Relaxed structures: I4/mmm Sr2TiO4(001) on Ibam Na3AgO2(001)

4 cells of Sr2TiO4(001) on 1 of Na3AgO2(001), with [1-10] along [100]; the film is strained by −1.7% and −1.8% in the plane and +1.4% along its normal. The learned potential PET-MAD placed the film on the substrate, for up to three pairs of terminations. DFT then relaxed up to 6 Å on each side of the interface, with the rest of the substrate held and the rest of the film rigid, and the same atoms of each slab alone.

The interface (16 Ag, 48 Na, 80 O, 24 Sr and 12 Ti atoms), relaxed in r2SCAN+rVV10:
180
Lattice="5.3975 0 0 0 10.7751 0 0 0 56" pbc="T T F"
Na 2.694 5.378 7.429
Na 4.886 2.129 7.566
Na 0.509 8.637 7.566
O 3.953 3.946 8.646
Ag 5.396 5.383 8.596
O 1.44 6.82 8.644
Ag 2.698 10.773 8.557
O 1.22 1.415 8.729
O 4.177 9.36 8.731
Na 2.716 2.579 9.985
Na 2.684 8.188 9.981
Na 0.001 -0.001 10.067
Na 0.059 2.81 10.168
Na 2.7 5.384 10.174
Na 5.339 7.962 10.169
O 4.175 1.472 11.537
O 1.221 9.299 11.536
Ag 2.699 10.772 11.523
O 1.499 3.943 11.555
Ag 0 5.388 11.559
O 3.898 6.83 11.556
Na 0 0 12.997
Na 2.699 2.587 12.997
Na 0 2.801 12.997
Na 2.699 5.388 12.997
Na 0 7.974 12.997
Na 2.699 8.189 12.997
Ag 2.699 0 14.455
O 1.212 1.462 14.455
O 3.911 3.925 14.455
Ag 0 5.388 14.455
O 1.487 6.85 14.455
O 4.186 9.313 14.455
Na 0 0 15.913
Na 2.699 2.587 15.913
Na 0 2.801 15.913
Na 2.699 5.388 15.913
Na 0 7.974 15.913
Na 2.699 8.189 15.913
Ag 2.699 0 17.371
O 4.186 1.462 17.371
O 1.487 3.925 17.371
Ag 0 5.388 17.371
O 3.911 6.85 17.371
O 1.212 9.313 17.371
Na 0 0 18.828
Na 2.699 2.587 18.828
Na 0 2.801 18.828
Na 2.699 5.388 18.828
Na 0 7.974 18.828
Na 2.699 8.189 18.828
Ag 2.699 0 20.287
O 1.212 1.462 20.287
O 3.911 3.925 20.287
Ag 0 5.388 20.287
O 1.487 6.85 20.287
O 4.186 9.313 20.287
Na 0 0 21.744
Na 2.699 2.587 21.744
Na 0 2.801 21.744
Na 2.699 5.388 21.744
Na 0 7.974 21.744
Na 2.699 8.189 21.744
Ag 2.699 0 23.203
O 4.186 1.462 23.203
O 1.487 3.925 23.203
Ag 0 5.388 23.203
O 3.911 6.85 23.203
O 1.212 9.313 23.203
Na 0 0 24.66
Na 2.699 2.587 24.66
Na 0 2.801 24.66
Na 2.699 5.388 24.66
Na 0 7.974 24.66
Na 2.699 8.189 24.66
Ag 2.686 0.04 26.131
O 1.183 1.486 26.143
Ag 0.029 5.378 26.124
O 1.515 6.863 26.108
O 4.201 9.365 26.111
O 3.924 3.933 26.159
Na 2.636 2.598 27.532
Na 0.051 7.995 27.465
Na 2.727 8.322 27.5
Na 2.744 5.466 27.563
Na 5.348 0.116 27.682
Na 0.036 2.83 27.779
Ag 5.385 5.519 29.023
O 3.966 7.007 29.002
Ag 2.535 0.114 29.12
O 4.026 1.534 29.099
O 1.51 4.156 29.067
O 1.244 9.263 29.061
Na 1.92 7.204 29.834
Na 4.553 9.075 29.81
Na 3.515 3.582 29.85
Sr 4.182 1.307 31.868
O 1.478 1.365 31.88
Sr 1.353 4.082 31.913
O 4.144 4.075 31.852
O 1.448 6.786 31.88
O 4.142 9.422 31.876
Sr 4.176 6.724 32.039
Sr 1.478 9.488 32.02
O 0.032 0.095 33.83
Ti 1.463 1.381 33.797
O 2.906 2.621 33.846
O 0.197 2.806 33.833
O 2.721 5.323 33.837
O 0.026 5.486 33.849
Ti 4.138 4.043 33.853
Ti 1.458 6.752 33.886
O 2.891 8.017 33.875
O 0.188 8.181 33.872
Ti 4.159 9.453 33.887
O 2.731 10.71 33.862
Sr 4.163 1.371 35.717
Sr 1.454 4.035 35.72
Sr 4.159 6.744 35.735
Sr 1.457 9.484 35.733
O 1.449 1.372 35.872
O 4.153 4.064 35.858
O 1.458 6.743 35.872
O 4.164 9.457 35.874
O 4.158 1.37 38.206
O 1.459 4.063 38.206
O 4.158 6.757 38.206
O 1.459 9.451 38.206
Sr 1.459 1.373 38.35
Sr 4.158 4.067 38.35
Sr 1.459 6.761 38.35
Sr 4.158 9.455 38.35
O 0.109 0.024 40.219
O 2.809 0.024 40.22
Ti 4.158 1.372 40.219
O 0.11 2.717 40.22
O 2.808 2.717 40.219
Ti 1.46 4.066 40.219
O 0.109 5.411 40.219
O 2.809 5.411 40.22
Ti 4.158 6.759 40.219
O 0.11 8.105 40.22
O 2.808 8.105 40.219
Ti 1.46 9.453 40.219
Sr 1.459 1.373 42.088
Sr 4.158 4.066 42.088
Sr 1.459 6.76 42.088
Sr 4.158 9.454 42.088
O 4.158 1.371 42.233
O 1.459 4.065 42.233
O 4.158 6.759 42.233
O 1.459 9.453 42.233
O 1.457 1.369 44.578
O 4.155 4.062 44.578
O 1.457 6.756 44.578
O 4.155 9.45 44.578
Sr 4.159 1.375 44.719
Sr 1.46 4.069 44.719
Sr 4.159 6.763 44.719
Sr 1.46 9.457 44.719
O 0.109 0.022 46.595
O 2.807 0.022 46.595
Ti 1.459 1.373 46.608
O 0.108 2.716 46.595
O 2.808 2.716 46.595
Ti 4.158 4.066 46.608
O 0.109 5.41 46.595
O 2.807 5.41 46.595
Ti 1.459 6.76 46.608
O 0.108 8.103 46.595
O 2.808 8.103 46.595
Ti 4.158 9.454 46.608
Sr 4.161 1.376 48.425
Sr 1.462 4.069 48.425
Sr 4.161 6.763 48.425
Sr 1.462 9.457 48.425
O 1.457 1.368 48.572
O 4.155 4.062 48.572
O 1.457 6.755 48.572
O 4.155 9.449 48.572

The strained slab of I4/mmm Sr2TiO4(001) alone (48 O, 24 Sr and 12 Ti atoms), relaxed in r2SCAN+rVV10:
84
Lattice="5.3975 0 0 0 10.7751 0 0 0 30.24" pbc="T T F"
O 1.557 1.526 6.769
O 4.257 4.22 6.77
O 1.557 6.913 6.77
O 4.256 9.606 6.77
Sr 4.257 1.53 6.909
Sr 1.555 4.225 6.909
Sr 4.257 6.916 6.91
Sr 1.557 9.608 6.909
O 2.808 0.081 8.747
O 0.11 0.277 8.747
Ti 1.558 1.528 8.736
O 3.006 2.774 8.747
O 0.306 2.971 8.747
Ti 4.255 4.222 8.739
O 2.809 5.468 8.748
O 0.111 5.664 8.748
Ti 1.558 6.916 8.74
O 3.005 8.162 8.747
O 0.305 8.358 8.748
Ti 4.256 9.61 8.737
Sr 4.257 1.528 10.638
Sr 1.557 4.221 10.638
Sr 4.257 6.916 10.638
Sr 1.557 9.611 10.638
O 1.557 1.526 10.768
O 4.256 4.22 10.768
O 1.557 6.913 10.768
O 4.256 9.608 10.768
O 4.256 1.525 13.111
O 1.557 4.219 13.111
O 4.256 6.913 13.111
O 1.557 9.607 13.111
Sr 1.558 1.529 13.255
Sr 4.257 4.223 13.255
Sr 1.558 6.917 13.255
Sr 4.257 9.611 13.255
O 0.208 0.179 15.124
O 2.907 0.18 15.125
Ti 4.257 1.528 15.124
O 0.208 2.873 15.125
O 2.906 2.873 15.124
Ti 1.558 4.221 15.124
O 0.208 5.567 15.124
O 2.907 5.567 15.125
Ti 4.257 6.915 15.124
O 0.208 8.261 15.125
O 2.906 8.261 15.124
Ti 1.558 9.609 15.124
Sr 1.558 1.529 16.993
Sr 4.257 4.222 16.993
Sr 1.558 6.916 16.993
Sr 4.257 9.61 16.993
O 4.256 1.527 17.138
O 1.557 4.221 17.138
O 4.256 6.915 17.138
O 1.557 9.608 17.138
O 1.555 1.524 19.482
O 4.254 4.218 19.482
O 1.555 6.912 19.482
O 4.254 9.606 19.482
Sr 4.257 1.531 19.623
Sr 1.559 4.225 19.623
Sr 4.257 6.919 19.623
Sr 1.559 9.612 19.623
O 0.207 0.178 21.5
O 2.905 0.178 21.5
Ti 1.558 1.528 21.512
O 0.206 2.872 21.5
O 2.906 2.872 21.5
Ti 4.256 4.222 21.512
O 0.207 5.565 21.5
O 2.905 5.565 21.5
Ti 1.558 6.916 21.512
O 0.206 8.259 21.5
O 2.906 8.259 21.5
Ti 4.256 9.61 21.512
Sr 4.259 1.532 23.329
Sr 1.561 4.225 23.329
Sr 4.259 6.919 23.329
Sr 1.561 9.613 23.329
O 1.555 1.524 23.477
O 4.254 4.218 23.477
O 1.555 6.911 23.477
O 4.254 9.605 23.477
